Relaxed structures: amorphous SiO2/HfO2 with an oxide layer of 75% Ca and 25% Ta

Each slab has the added oxide between SiO2 below and HfO2 above. Learned potentials melted, quenched and relaxed it. DFT then relaxed only its middle, for up to 12 steps.

A slab (Ca6Hf24O107Si24Ta2), relaxed in r2SCAN:
163
Lattice="10.5 0 0 0 10.5 0 0 0 29" pbc="T T F"
O 7.549 8.555 5.309
O 10.416 8.448 5.446
O 9.002 6.321 5.49
O 5.518 10.246 5.653
O 6.22 2.295 5.84
Si 8.935 7.883 5.85
O 3.552 1.296 5.95
O 8.865 1.651 6.033
O 2.024 6.709 6.103
O 2.268 9.375 6.062
O 0.997 1.225 6.179
O 0.493 4.634 6.248
Si 5.123 1.172 6.33
O 8.237 4.099 6.3
Si 1.264 8.144 6.349
Si 6.49 9.203 6.388
Si 9.44 5.14 6.518
Si 2.34 0.419 6.584
Si 7.66 2.62 6.552
Si 10.136 1.412 7.003
Si 1.809 5.321 6.969
O 5.609 8.139 7.243
O 3.163 4.462 7.271
O 7.305 10.165 7.436
O 8.773 8.165 7.458
O 9.89 0.076 7.882
O 0.75 8.021 7.898
O 5.156 1.197 7.968
O 10.246 2.674 8.032
O 9.471 5.821 7.996
O 2.434 0.303 8.194
O 7.465 2.416 8.156
Si 8.641 9.618 8.16
O 1.423 5.681 8.522
O 5.323 3.706 8.668
Si 4.047 4.688 8.663
O 4.529 6.225 8.675
Si 0.167 6.698 8.695
Si 5.025 7.752 8.719
Si 6.013 2.256 8.865
O 3.753 8.69 9.136
Si 2.863 9.972 9.509
Si 10.256 2.716 9.7
O 8.382 9.438 9.732
O 6.195 7.92 9.828
O 1.169 2.044 10.123
O 3.284 4.344 10.062
O 10.213 7.147 10.142
O 6.18 1.505 10.245
O 10.134 4.231 10.307
O 1.703 9.313 10.443
O 3.384 0.71 10.489
O 9.15 1.871 10.598
Si 7.245 8.795 10.722
Si 2.187 1.518 11.245
O 5.172 3.338 11.644
Si 3.67 4.024 11.6
O 7.793 4.812 11.601
Si 9.703 7.443 11.637
Si 9.344 4.64 11.703
O 8.12 7.774 11.709
O 6.573 9.839 11.692
Si 5.883 1.858 11.758
O 2.645 2.827 12.117
Si 1.484 9.345 12.064
Si 8.909 1.939 12.223
O 0.007 8.675 12.269
O 1.509 0.517 12.353
O 9.999 6.01 12.428
O 7.287 2.013 12.558
O 3.777 5.24 12.607
O 9.672 3.342 12.71
O 4.875 1.052 12.758
Ca 6.156 5.005 13.004
O 2.473 8.653 13.086
O 9.436 0.826 13.217
Ca 7.472 10.112 13.672
Ca 0.752 2.147 14.282
Ca 2.414 5.935 14.271
Ta 4.728 1.555 14.564
O 5.383 3.268 14.556
O 9.053 8.618 14.802
O 2.982 1.33 15.056
O 6.812 5.37 15.122
O 0.916 4.362 15.155
Ca 2.505 9.466 15.167
O 5.833 0.295 15.353
Ca 9.171 6.006 15.457
O 0.657 0.354 15.812
O 8.275 0.815 15.904
O 1.997 7.434 15.901
O 3.555 4.708 15.974
Ta 9.502 9.904 16.019
Hf 5.502 4.479 16.283
Hf 1.644 4.287 17
O 5.667 2.475 17.259
Hf 6.745 0.594 17.378
O 0.308 2.586 17.42
O 0.192 5.901 17.387
O 8.178 6.416 17.351
O 8.018 9.313 17.379
O 5.415 6.21 17.476
O 10.479 9.064 17.495
O 2.61 9.678 17.489
O 5.524 9.415 17.566
O 2.825 2.697 17.768
Hf 1.56 7.55 17.81
Hf 1.645 0.964 17.876
Hf 6.813 7.702 17.96
O 2.525 5.661 18.242
O 8.345 0.907 18.712
O 8.312 4.132 18.785
Hf 4.427 2.399 19
Hf 9.525 2.647 19.027
Hf 9.371 5.876 18.972
Hf 4.095 9.553 19.014
Hf 4.223 6.112 19.113
Hf 9.326 9.395 19.13
O 3.048 7.85 19.192
O 3.086 0.808 19.338
O 0.341 0.67 19.421
O 5.635 0.765 19.375
O 5.079 4.253 19.466
O 0.234 7.717 19.522
O 8.166 7.76 19.472
O 0.268 4.259 19.563
O 5.52 7.745 19.569
O 4.349 2.501 21.173
O 9.602 2.504 21.163
O 4.351 5.997 21.173
O 9.602 5.996 21.163
O 4.355 9.497 21.171
O 9.605 9.496 21.163
O 1.629 2.492 21.365
O 6.876 2.496 21.368
O 1.629 5.992 21.367
O 6.878 5.995 21.369
O 1.632 9.493 21.362
O 6.879 9.495 21.364
Hf 0.519 0.741 21.647
Hf 0.519 7.741 21.648
Hf 5.767 0.744 21.657
Hf 0.516 4.242 21.65
Hf 5.764 4.246 21.658
Hf 5.768 7.746 21.657
Hf 8.356 9.494 22.749
Hf 3.1 2.491 22.757
Hf 8.354 2.495 22.751
Hf 3.101 5.991 22.757
Hf 8.355 5.993 22.752
Hf 3.102 9.491 22.755
O 4.397 0.745 23.128
O 9.649 0.747 23.117
O 4.395 4.246 23.131
O 9.648 4.247 23.124
O 4.397 7.744 23.128
O 9.649 7.744 23.119
O 1.955 0.74 23.178
O 7.21 0.744 23.178
O 1.954 4.24 23.18
O 7.207 4.245 23.181
O 1.955 7.743 23.179
O 7.209 7.746 23.179

A slab (Ca6Hf24O107Si24Ta2), relaxed in r2SCAN:
163
Lattice="10.5 0 0 0 10.5 0 0 0 29" pbc="T T F"
O 5.884 4.93 5.248
O 6.747 2.186 5.334
O 7.482 9.965 5.4
O 4.007 6.961 5.532
O 6.456 7.503 5.546
O 4.28 2.982 5.697
O 2.08 8.963 5.74
O 2.395 1.121 5.816
Si 5.82 3.424 5.904
O 1.711 3.65 5.9
O 1.597 6.34 5.87
Si 5.43 6.338 5.976
Si 7.099 0.85 6.2
Si 2.645 7.499 6.222
Si 7.484 8.54 6.212
Si 2.865 2.581 6.337
O 9.919 5.189 6.319
O 8.898 7.745 6.259
Si 1.023 4.974 6.511
Si 1.762 10.338 6.571
O 0.201 0.15 6.9
O 5.765 0.5 7.1
Si 9.241 6.435 7.149
O 8.332 1.097 7.22
O 6.34 3.605 7.445
O 5.428 6.012 7.591
O 7.943 5.783 7.84
O 2.886 7.628 7.827
O 7.07 8.876 7.76
O 3.097 2.569 7.936
Si 9.657 0.679 8.031
O 2.472 10.2 8.014
O 1.308 4.886 8.113
Si 6.574 5.019 8.227
O 10.321 6.966 8.27
Si 6.027 9.979 8.351
Si 3.154 8.936 8.748
O 10.076 2.051 8.825
O 4.735 9.194 8.879
O 9.432 9.99 9.107
Si 0.558 5.827 9.187
Si 3.223 2.655 9.523
O 6.528 0.324 9.643
O 6.437 5.09 9.814
O 4.108 1.378 9.999
O 4.028 3.974 10.055
O 9.989 5.008 10.074
O 1.776 2.688 10.217
O 1.655 6.43 10.172
Si 0.311 2.027 10.3
O 2.658 8.749 10.298
Si 5.614 1.249 10.589
O 6.254 2.735 10.72
Si 5.5 4.158 10.707
Si 9.818 9.826 10.696
O 0.454 0.531 10.891
O 0.132 8.437 10.977
Si 1.595 7.775 11.052
O 9.931 2.812 11.439
Si 9.93 4.466 11.609
O 8.669 10.055 11.737
O 5.501 0.78 12.121
O 5.397 4.814 12.196
O 0.843 4.794 12.35
O 8.729 4.98 12.467
O 1.877 7.257 12.595
Ca 9.036 0.973 13.28
Si 1.618 5.797 13.34
Si 5.725 1.627 13.48
Si 4.556 4.522 13.554
O 3.077 5.086 13.562
O 7.17 2.288 13.673
O 4.617 2.876 13.779
Ca 7.547 4.566 14.105
O 5.342 0.466 14.544
O 5.374 5.172 14.808
O 0.896 5.873 14.779
O 9.496 9.59 15.009
O 10.274 1.76 15.229
Ca 10.181 7.466 15.836
Ca 10.432 3.935 16.006
O 8.549 5.356 16.069
Ca 5.252 7.325 16.077
Ta 10.236 0.201 16.276
Ca 5.139 3.29 16.252
Ta 5.425 0.117 16.385
O 6.712 9.131 16.377
O 6.713 1.656 16.509
O 4.051 9.211 16.623
O 1.033 9.288 16.705
O 3.975 1.445 16.799
O 8.834 0.173 17.664
O 0.752 1.118 17.804
O 3.788 6.862 17.812
O 9.041 3.478 17.912
O 1.242 3.811 17.944
O 9.001 7.384 17.873
O 3.784 3.83 17.978
O 6.506 3.846 17.981
Hf 7.969 5.418 18.005
O 1.214 6.968 18.019
O 6.497 6.994 17.956
Hf 2.587 8.683 18.001
Hf 2.618 2.009 18.264
Hf 7.658 1.996 18.3
Hf 7.607 8.882 18.276
O 6.112 0.113 18.374
Hf 2.539 5.391 18.542
O 2.923 0.06 18.727
Hf 10.39 3.596 19.548
O 9.34 5.433 19.512
Hf 10.349 7.306 19.525
Hf 10.473 0.253 19.556
Hf 5.219 3.73 19.618
Hf 5.211 7.024 19.584
O 3.962 8.624 19.689
O 9.22 9.098 19.661
Hf 4.692 0.027 19.771
O 9.244 1.816 19.772
O 4.048 2 19.767
O 1.234 8.9 19.876
O 6.613 2.147 20.012
O 3.985 5.405 19.971
O 6.577 5.402 20.039
O 6.538 8.722 20.011
O 1.324 2.012 20.06
O 1.274 5.353 20.092
O 0.152 0.176 21.689
O 5.403 0.174 21.691
O 0.148 3.664 21.699
O 5.399 3.663 21.693
O 0.15 7.162 21.688
O 5.401 7.164 21.686
O 2.676 0.167 21.879
O 7.927 0.17 21.887
O 2.673 3.663 21.893
O 7.924 3.667 21.896
O 2.672 7.16 21.877
O 7.924 7.168 21.884
Hf 1.557 1.914 22.178
Hf 6.808 1.918 22.18
Hf 1.556 5.411 22.178
Hf 6.809 5.416 22.175
Hf 1.561 8.914 22.166
Hf 6.811 8.918 22.174
Hf 4.143 0.163 23.27
Hf 9.396 0.168 23.273
Hf 4.144 3.661 23.275
Hf 9.392 3.666 23.282
Hf 4.141 7.161 23.265
Hf 9.393 7.167 23.271
O 5.432 1.915 23.65
O 0.183 5.418 23.649
O 5.432 5.415 23.642
O 0.184 8.918 23.633
O 5.432 8.915 23.637
O 0.184 1.913 23.652
O 2.993 1.909 23.704
O 8.245 1.916 23.709
O 2.994 5.416 23.701
O 8.243 5.422 23.703
O 2.994 8.911 23.691
O 8.245 8.917 23.702

A slab (Ca6Hf24O107Si24Ta2), relaxed in r2SCAN:
163
Lattice="10.5 0 0 0 10.5 0 0 0 29" pbc="T T F"
O 0.84 8.941 5.348
O 9.098 7.178 5.591
O 3.725 9.862 5.612
O 5.346 7.885 5.667
O 6.382 10.398 5.802
O 1.665 0.791 5.915
O 8.989 4.465 5.853
O 8.192 1.866 6.008
O 4.191 5.452 6.044
O 2.261 3.598 6.08
O 6.791 5.821 6.068
Si 9.937 8.491 6.127
Si 2.143 9.735 6.053
Si 5.168 9.394 6.235
O 8.937 9.77 6.217
Si 8.383 5.905 6.337
Si 7.77 0.373 6.516
Si 5.375 6.476 6.466
Si 1.586 2.216 6.677
Si 9.028 3.075 6.705
O 0.037 2.566 6.883
Si 2.922 4.879 6.871
O 1.899 6.135 7.11
O 2.336 8.826 7.414
O 10.449 7.977 7.582
Si 1.474 7.513 7.89
O 5.347 9.317 7.864
O 8.534 5.994 7.963
O 7.542 0.557 8.112
O 2.355 1.893 8.064
O 5.153 6.781 8.063
O 8.458 3.424 8.203
O 3.437 4.273 8.302
Si 5.214 8.133 8.978
Si 2.932 2.97 9.117
Si 8.52 4.809 9.073
O 1.555 7.381 9.504
Si 7.525 0.536 9.757
O 1.62 3.507 9.927
O 9.872 4.878 9.942
O 3.936 8.406 9.86
O 7.234 5.12 9.977
O 6.373 7.706 10.029
O 3.905 2.337 10.195
O 8.083 9.633 10.193
O 6.007 0.896 10.264
O 8.409 1.743 10.5
Si 2.574 8.1 10.614
Ca 9.615 8.33 10.603
Si 0.471 4.093 10.857
Si 6.78 6.403 10.873
O 1.956 9.462 11.13
Si 5.066 1.819 11.213
O 10.273 0.176 11.589
Si 9.447 1.537 11.731
O 10.319 2.929 11.782
O 5.576 5.84 11.802
O 2.824 7.031 11.812
O 5.731 3.159 11.867
O 1.003 5.16 11.916
O 8.024 6.825 11.853
O 0.422 7.755 12.381
O 4.545 0.91 12.455
Si 1.449 6.523 12.658
Si 5.851 4.492 12.768
Ta 1.004 9.717 12.905
O 2.094 0.769 13.243
O 7.456 4.596 13.217
O 8.815 1.605 13.252
Si 8.067 6.205 13.455
Si 3.635 0.806 13.804
Ca 4.517 7.109 13.778
O 9.52 5.914 13.974
O 2.143 8.788 14.04
O 4.981 4.777 14.051
O 2.114 6.11 14.06
O 10.018 9.916 14.125
Ca 9.689 3.705 14.25
O 6.926 6.852 14.364
Si 8.84 0.491 14.519
O 3.772 2.184 14.719
O 4.144 10.121 14.803
O 7.375 0.023 14.854
O 1.18 3.863 15.459
Ca 6.579 4.812 15.732
O 9.488 1.324 15.784
O 1.908 0.776 15.972
Hf 2.02 5.846 15.993
O 3.742 7.407 15.95
Hf 2.312 9.194 16.04
Ta 2.449 2.57 16.069
Ca 5.814 0.481 16.227
O 8.623 4.168 16.239
O 1.104 7.618 16.205
O 3.497 4.417 16.357
O 5.96 9.097 17.543
Hf 9.967 0.745 17.627
O 5.945 2.93 17.578
O 0.513 5.537 17.642
O 0.778 9.695 17.614
O 0.731 2.49 17.722
O 5.779 5.838 17.704
Ca 9.905 7.844 17.677
O 3.32 2.361 17.783
Hf 4.601 7.62 17.754
Hf 9.662 3.94 17.861
O 3.186 9.017 17.997
O 8.588 9.892 18.128
Hf 4.33 4.189 18.176
O 3.16 6.165 18.267
O 8.719 2.115 18.482
O 8.175 4.486 19.117
O 8.129 7.483 19.102
Hf 7.029 9.3 19.206
Hf 6.952 2.563 19.26
Hf 1.926 2.295 19.429
Hf 1.568 5.72 19.409
Hf 6.931 5.981 19.415
Hf 1.81 9.619 19.387
O 6.263 0.686 19.65
O 2.919 4.077 19.64
O 0.812 7.654 19.721
O 0.397 0.676 19.756
O 2.971 0.652 19.76
O 5.548 7.657 19.777
O 0.365 4.102 19.864
O 5.659 4.182 19.868
O 1.603 2.406 21.488
O 6.851 2.417 21.48
O 1.605 5.911 21.486
O 6.854 5.903 21.479
O 1.601 9.408 21.487
O 6.849 9.405 21.479
O 4.325 2.41 21.674
O 9.577 2.41 21.674
O 4.328 5.909 21.672
O 9.58 5.911 21.679
O 4.323 9.41 21.675
O 9.575 9.41 21.674
Hf 0.194 0.659 21.97
Hf 5.441 0.66 21.962
Hf 0.197 4.159 21.97
Hf 5.448 4.159 21.965
Hf 0.196 7.66 21.972
Hf 5.443 7.66 21.962
Hf 2.862 2.408 23.07
Hf 8.109 2.409 23.064
Hf 2.865 5.907 23.068
Hf 8.109 5.907 23.066
Hf 2.859 9.408 23.071
Hf 8.107 9.408 23.063
O 1.568 0.658 23.442
O 6.817 0.66 23.428
O 1.573 4.161 23.44
O 6.82 4.161 23.441
O 1.571 7.661 23.443
O 6.819 7.656 23.431
O 4.011 0.659 23.494
O 9.258 0.659 23.492
O 4.015 4.158 23.492
O 9.262 4.157 23.494
O 4.013 7.658 23.491
O 9.259 7.66 23.495

A slab (Ca6Hf24O107Si24Ta2), relaxed in r2SCAN:
163
Lattice="10.5 0 0 0 10.5 0 0 0 29" pbc="T T F"
O 9.739 0.756 5.248
O 1.187 9.284 5.378
O 9.006 8.667 5.576
O 8.738 3.546 5.675
O 8.251 6.157 5.66
Si 10.173 9.781 5.834
O 2.245 6.961 6.035
O 3.973 8.956 5.977
O 6.047 0.08 6.093
Si 9.345 2.083 6.159
O 5.645 2.652 6.185
O 3.972 4.904 6.184
O 6.487 8.022 6.246
Si 2.411 8.58 6.25
Si 8.047 7.609 6.373
Si 8.325 4.835 6.597
O 3.032 2.526 6.702
Si 5.438 9.182 6.652
O 0.265 2.458 6.825
Si 4.377 3.445 6.816
Si 6.451 1.424 6.897
O 8.058 1.578 7.019
Si 2.793 5.747 6.963
O 1.712 4.614 7.435
O 6.914 4.845 7.443
Si 1.647 2.975 7.457
O 10.213 9.863 7.455
O 9.506 5.06 7.709
O 2.159 9.079 7.785
O 8.411 7.379 7.982
O 3.34 6.514 8.276
O 5.422 9.258 8.296
O 5.941 1.275 8.43
O 4.755 3.789 8.377
O 0.404 7.352 8.379
Si 0.667 8.96 8.399
Si 9.608 6.411 8.607
Si 6.05 4.673 8.824
O 1.731 2.239 8.886
Si 6.128 10.383 9.287
O 7.656 10.021 9.574
O 5.301 5.83 9.731
O 7.115 3.929 9.788
Si 3.62 5.987 9.754
O 0.336 9.491 9.895
O 2.734 4.666 10.052
O 9.377 6.077 10.148
Ca 9.253 1.129 10.237
Si 1.876 3.245 10.285
O 0.232 3.649 10.401
O 3.202 7.266 10.608
Ca 7.76 7.965 10.583
O 5.343 10.457 10.726
Si 10.001 4.901 11.233
O 2.595 2.487 11.448
Si 7.302 3.531 11.404
O 7.685 1.984 11.546
Si 0.101 9.356 11.577
O 8.599 4.424 11.898
O 10.473 0.393 12.044
O 6.024 8.082 11.978
O 9.173 8.744 11.979
Si 5.221 9.461 12.042
O 5.949 3.993 12.137
Si 2.796 7.88 12.056
O 1.272 8.397 12.143
O 0.548 5.541 12.171
O 3.637 9.261 12.23
Ca 4.528 2.241 12.388
Ca 5.365 6.008 13.097
O 3.231 6.75 13.089
O 5.655 10.408 13.336
Ca 8.961 0.218 13.763
Ca 1.526 5.632 14.022
O 3.934 1.369 14.494
O 4.502 3.84 14.669
Si 4.891 0.059 14.811
O 9.766 6.41 14.811
O 2.029 3.517 14.929
O 6.698 5.536 14.914
O 4.089 9.171 15.132
O 1.857 7.601 15.354
Si 3.385 2.641 15.472
O 4.361 6.479 15.47
O 9.755 1.41 15.619
O 9.319 9.439 15.637
Ta 8.369 5.571 15.845
Si 3.433 7.817 15.756
O 5.952 0.475 15.918
O 9.406 4.051 16.027
Hf 10.37 7.875 16.076
Hf 0.513 2.838 16.162
Ta 5.199 4.814 16.182
O 2.305 1.619 16.343
O 4.324 3.019 16.853
O 8.556 6.988 16.997
O 6.872 4.483 17.195
Hf 9.31 0.298 17.325
O 3.397 7.824 17.387
O 1.178 4.329 17.546
O 0.628 9.675 17.546
O 7.6 9.676 17.702
O 4.129 5.21 17.779
O 0.616 7.067 17.764
O 4.098 10.354 17.931
Hf 6.109 0.576 17.96
O 0.252 1.808 18.036
O 7.904 1.757 18.013
Hf 2.206 0.574 18.097
Hf 2.304 6.111 18.184
Hf 7.422 3.497 19.048
O 5.807 7.526 19.03
O 5.675 2.219 19.084
O 2.552 2.208 19.211
Hf 4.183 3.554 19.167
Hf 4.178 8.633 19.215
Hf 0.725 3.384 19.257
Hf 7.603 8.384 19.277
Hf 0.427 8.46 19.339
O 9.319 4.109 19.5
O 9.27 7.392 19.616
O 9.436 9.979 19.579
O 2.348 4.707 19.732
O 2.414 7.38 19.66
O 2.229 9.9 19.73
O 5.913 9.961 19.708
O 5.861 4.623 19.751
O 0.58 3.512 21.349
O 0.595 8.763 21.347
O 4.115 8.764 21.345
O 7.605 8.761 21.35
O 4.105 3.513 21.352
O 7.593 3.51 21.355
O 0.596 0.79 21.54
O 4.101 0.792 21.538
O 7.599 0.792 21.547
O 0.597 6.038 21.547
O 4.103 6.039 21.548
O 7.599 6.041 21.553
Hf 2.348 4.932 21.832
Hf 5.851 4.926 21.841
Hf 9.345 4.926 21.838
Hf 2.349 10.181 21.825
Hf 5.851 10.177 21.828
Hf 9.347 10.176 21.831
Hf 0.592 2.264 22.932
Hf 4.097 2.262 22.933
Hf 7.595 2.263 22.94
Hf 0.601 7.515 22.933
Hf 4.106 7.517 22.932
Hf 7.603 7.517 22.939
O 2.34 3.562 23.299
O 5.845 3.56 23.317
O 9.338 3.56 23.316
O 2.356 8.815 23.296
O 5.856 8.814 23.308
O 9.352 8.813 23.31
O 2.346 1.122 23.35
O 5.842 1.117 23.356
O 9.348 1.117 23.358
O 2.352 6.375 23.356
O 5.85 6.372 23.364
O 9.354 6.37 23.362

A slab (Ca6Hf24O107Si24Ta2), relaxed in r2SCAN:
163
Lattice="10.5 0 0 0 10.5 0 0 0 29" pbc="T T F"
O 8.508 2.124 5.437
O 8 7.351 5.447
O 0.157 7.94 5.404
O 2.84 7.321 5.487
O 0.565 1.267 5.591
O 2.162 9.77 5.601
O 5.884 2.443 5.676
O 5.411 6.386 5.652
O 3.276 1.653 5.807
O 7.429 4.682 5.805
O 9.048 9.944 5.802
Si 1.643 8.293 5.984
Si 9.534 1 6.069
Si 7.337 3.072 6.11
Si 6.974 6.236 6.123
Si 9.2 8.319 6.053
Si 1.981 0.748 6.216
Si 3.934 6.487 6.346
Si 4.66 1.943 6.626
O 3.195 5.057 6.571
O 4.979 0.571 7.442
O 1.437 8.235 7.581
O 9.583 1.3 7.673
O 7.467 2.858 7.718
O 4.41 3.12 7.715
O 7.012 6.582 7.724
O 9.196 7.953 7.656
O 4.149 7.168 7.788
O 1.915 0.639 7.862
Si 3.121 4.091 7.859
O 1.792 3.168 7.991
O 7.395 0.229 8.288
Si 8.22 1.629 8.476
Si 5.835 0.018 8.695
Si 8.152 7.243 8.685
O 5.625 8.95 8.846
Si 1.863 1.843 8.953
Si 4.431 7.95 9.138
Si 1.622 8.393 9.136
O 3.433 4.805 9.298
O 9.114 6.067 9.327
O 3.133 8.838 9.492
O 1.478 6.838 9.645
O 3.115 1.717 9.924
O 8.496 1.647 10.045
O 0.608 2.04 10.01
O 7.681 8.07 9.991
O 0.605 9.303 9.987
O 5.518 0.803 10.075
O 4.755 6.868 10.292
Si 4.095 5.426 10.64
O 9.189 3.884 10.669
Si 9.729 2.363 10.794
Si 9.278 5.448 10.801
Si 4.185 1.047 10.977
Si 1.518 6.503 11.202
O 5.166 4.574 11.458
O 0.235 5.602 11.586
Si 8.056 7.849 11.568
Si 0.418 9.185 11.627
O 2.823 5.688 11.671
O 8.242 6.228 11.761
O 3.629 10.341 11.804
O 9.436 8.608 11.864
O 1.428 7.88 12.047
O 4.301 2.248 12.11
O 9.732 2.072 12.368
O 0.851 10.398 12.479
O 6.998 8.386 12.623
Si 5.132 3.515 12.726
O 6.657 3.035 12.993
Ca 2.17 1.514 13.091
Ca 3.025 8.945 13.431
Hf 8.418 2.722 13.721
O 4.407 4.089 14.031
Ca 0.763 5.043 13.996
O 4.866 7.81 13.994
Si 6.444 8.006 14.112
O 9.106 4.422 14.294
O 1.444 3.108 14.414
O 7.027 6.546 14.669
O 3.214 0.208 14.756
O 0.898 8.967 14.797
Ca 4.799 5.955 15.219
O 6.909 9.095 15.231
O 8.336 1.587 15.303
O 10.181 6.467 15.497
O 2.604 6.71 15.699
Hf 8.331 5.512 15.841
Ca 10.296 0.262 15.935
Ca 3.022 3.242 15.856
Ta 0.955 7.728 16.113
O 4.942 1.802 16.241
O 7.106 3.894 16.293
Hf 3.576 0.183 16.6
Hf 6.821 1.971 16.722
O 1.95 1.276 16.97
O 5.174 7.615 17.021
O 8.021 7.084 17.226
Hf 6.787 8.743 17.189
O 2.613 8.883 17.178
O 0.131 8.986 17.335
O 8.047 0.054 17.45
O 9.351 4.948 17.678
O 4.224 5.156 17.694
O 1.795 3.734 17.767
Hf 3.442 7.066 17.844
O 5.372 10.231 17.794
O 1.419 6.499 18
Ta 0.457 4.884 18.612
O 6.095 2.516 18.667
Hf 1.757 2.035 18.896
Hf 1.496 9.307 19.006
O 3.064 0.343 19.129
O 0.246 0.535 19.075
Hf 5.191 4.238 19.104
Hf 8.376 6.505 19.174
O 6.785 5.391 19.343
O 7.444 8.371 19.349
Hf 8.833 10.13 19.279
Hf 5.209 0.699 19.542
O 0.158 3.176 19.611
O 3.202 8.039 19.585
O 3.603 2.888 19.661
O 10.226 8.539 19.727
O 7.086 0.514 19.895
O 10.181 5.935 19.925
O 1.654 4.395 21.286
O 5.151 4.402 21.284
O 8.652 4.396 21.281
O 1.655 9.643 21.285
O 8.649 9.647 21.282
O 5.152 9.651 21.282
O 1.652 1.866 21.478
O 5.151 1.874 21.476
O 8.653 1.869 21.478
O 1.652 7.116 21.479
O 5.152 7.124 21.483
O 8.652 7.119 21.473
Hf 3.401 2.987 21.767
Hf 6.902 2.987 21.765
Hf 10.403 2.983 21.767
Hf 3.4 8.236 21.769
Hf 6.903 8.238 21.765
Hf 10.402 8.232 21.765
Hf 1.651 0.397 22.869
Hf 5.151 0.401 22.866
Hf 8.65 0.398 22.867
Hf 1.651 5.647 22.871
Hf 8.651 5.649 22.865
Hf 5.151 5.65 22.87
O 3.403 4.354 23.242
O 6.902 4.355 23.239
O 10.402 4.353 23.239
O 3.403 9.604 23.242
O 6.902 9.605 23.24
O 10.4 9.603 23.236
O 3.401 1.546 23.293
O 6.901 1.548 23.291
O 10.402 1.544 23.297
O 3.399 6.796 23.297
O 6.905 6.798 23.292
O 10.399 6.795 23.294

A slab (Ca6Hf24O107Si24Ta2), relaxed in r2SCAN:
163
Lattice="10.5 0 0 0 10.5 0 0 0 29" pbc="T T F"
O 2.934 7.616 5.217
O 2.021 5.082 5.371
O 2.283 10.496 5.585
O 10.009 3.853 5.736
O 4.697 5.555 5.776
Si 3.159 6.142 5.901
O 1.854 2.555 5.991
O 7.084 4.106 5.992
Si 2.674 8.983 6.099
Si 1.091 3.98 6.169
O 6.705 0.15 6.35
O 9.384 10.019 6.546
Si 2.622 1.268 6.569
O 4.266 1.364 6.557
Si 8.585 3.684 6.583
Si 6.032 5.204 6.665
O 4.204 9.258 6.677
O 8.49 2.088 6.926
O 6.965 6.523 6.919
O 1.292 8.655 6.931
Si 5.177 0.056 6.956
Si 8.154 0.487 7.077
O 9.471 7.399 7.149
Si 10.236 8.835 7.342
O 2.877 6.383 7.489
O 1.141 4.42 7.736
O 8.774 4.814 7.763
Si 8.352 6.4 7.782
O 2.164 1.002 8.129
O 5.543 4.683 8.139
O 5.476 10.496 8.519
Si 2.068 5.465 8.552
O 8.065 0.122 8.655
O 10.206 9.215 8.923
O 7.984 7.605 8.955
Si 8.576 9.16 9.272
O 3.246 4.767 9.443
O 0.902 6.138 9.463
Si 4.86 5 9.61
Si 2.529 1.172 9.729
O 4.049 1.757 9.761
Si 5.406 0.869 9.876
O 5.077 6.486 10.236
O 1.49 2.162 10.426
O 6.606 1.793 10.453
O 5.597 4.108 10.727
O 2.665 10.275 10.682
O 8.211 9.222 10.819
Si 0.136 5.743 10.854
O 10.314 4.138 11.029
O 9.209 6.544 11.034
O 5.306 10.27 11.067
O 9.691 1.249 11.275
Si 0.189 2.521 11.401
Si 6.241 2.95 11.636
Si 8.373 7.801 11.685
Si 3.898 9.77 11.696
Si 5.266 7 11.785
O 1.165 6.332 11.925
O 4.14 8.206 11.913
O 6.84 7.407 11.975
Ca 7.833 0.576 12.393
O 5.007 2.282 12.489
O 7.522 3.075 12.568
O 9.254 8.496 12.828
Ca 0.626 0.014 12.861
O 0.515 2.512 12.972
O 4.945 6.014 13.005
O 3.68 0.059 13.112
Si 1.159 6.903 13.439
O 1.424 8.484 13.622
Si 4.404 1.432 13.73
Ca 9.564 4.035 13.867
O 2.305 6.047 14.19
O 10.265 6.418 14.166
O 7.394 9.62 14.331
O 3.163 2.214 14.384
O 5.586 1.136 14.782
Hf 4.182 5.985 14.862
Hf 9.134 8.358 14.851
O 10.179 10.227 14.948
O 7.841 6.859 15.277
O 0.661 3.715 15.469
O 8.089 1.387 15.847
Ca 1.865 9.289 15.778
O 3.729 7.553 15.907
Ta 2.181 2.772 15.953
O 3.401 4.489 15.986
O 5.897 5.242 15.96
Ta 6.734 10.321 15.996
Ca 1.05 5.86 16.183
O 1.374 1.1 16.339
Ca 6.336 2.856 16.387
Si 7.369 5.806 16.364
O 0.003 7.94 16.371
O 8.262 4.409 16.485
Hf 9.821 0.804 16.668
O 5.035 9.61 16.664
O 8.199 9.268 16.772
O 3.933 2.206 17.078
O 6.356 0.965 17.598
O 1.945 3.511 17.814
O 2.543 6.285 17.883
O 7.712 6.475 17.87
Hf 4.027 7.914 17.937
O 10.023 2.492 18.007
Hf 3.943 4.449 18.039
Hf 4.421 0.607 18.123
O 2.769 9.58 18.076
O 10.275 10.005 18.135
O 10.28 6.007 18.168
Hf 9.441 8.044 18.15
Hf 9.245 4.271 18.327
O 5.09 6.177 18.307
O 5.583 3.436 18.69
O 5.618 8.715 19.065
O 0.585 8.008 19.436
O 2.692 1.136 19.639
Hf 1.274 2.713 19.559
Hf 1.505 6.211 19.569
Hf 6.526 6.827 19.604
Hf 1.237 9.94 19.632
O 2.973 4.471 19.807
O 8.106 8.448 19.77
O 8.107 3.944 19.881
O 3.327 7.589 19.916
O 5.177 0.845 20.008
O 0.198 4.411 20.018
O 0.172 1.097 20.209
Hf 6.327 3.067 20.514
Hf 6.472 9.84 20.682
O 5.595 5.116 20.783
O 7.485 1.323 20.857
O 7.973 6.269 21.101
O 5.938 7.752 21.367
O 2.411 9.56 21.366
O 2.046 2.916 21.491
O 2.265 6.176 21.506
O 10.422 9.535 21.489
Hf 3.622 0.924 21.628
Hf 9.261 4.604 21.745
O 10.307 6.394 21.743
Hf 9.228 0.781 21.78
O 4.67 2.742 21.78
Hf 3.565 4.537 21.805
Hf 3.853 7.961 21.814
O 9.916 2.7 21.984
O 7.921 9.697 22.148
O 4.849 9.884 22.052
Hf 8.924 7.903 22.151
O 7.352 4.116 22.525
Hf 6.479 5.98 22.604
O 4.483 6.127 22.866
Hf 1.229 9.633 23.078
Hf 1.053 2.749 23.185
Hf 1.168 6.287 23.204
O 2.441 0.965 23.291
O 2.522 8.012 23.444
O 10.437 0.783 23.472
O 2.434 4.391 23.514
O 10.458 4.574 23.525
O 7.754 7.107 23.555
O 10.495 8.044 23.629
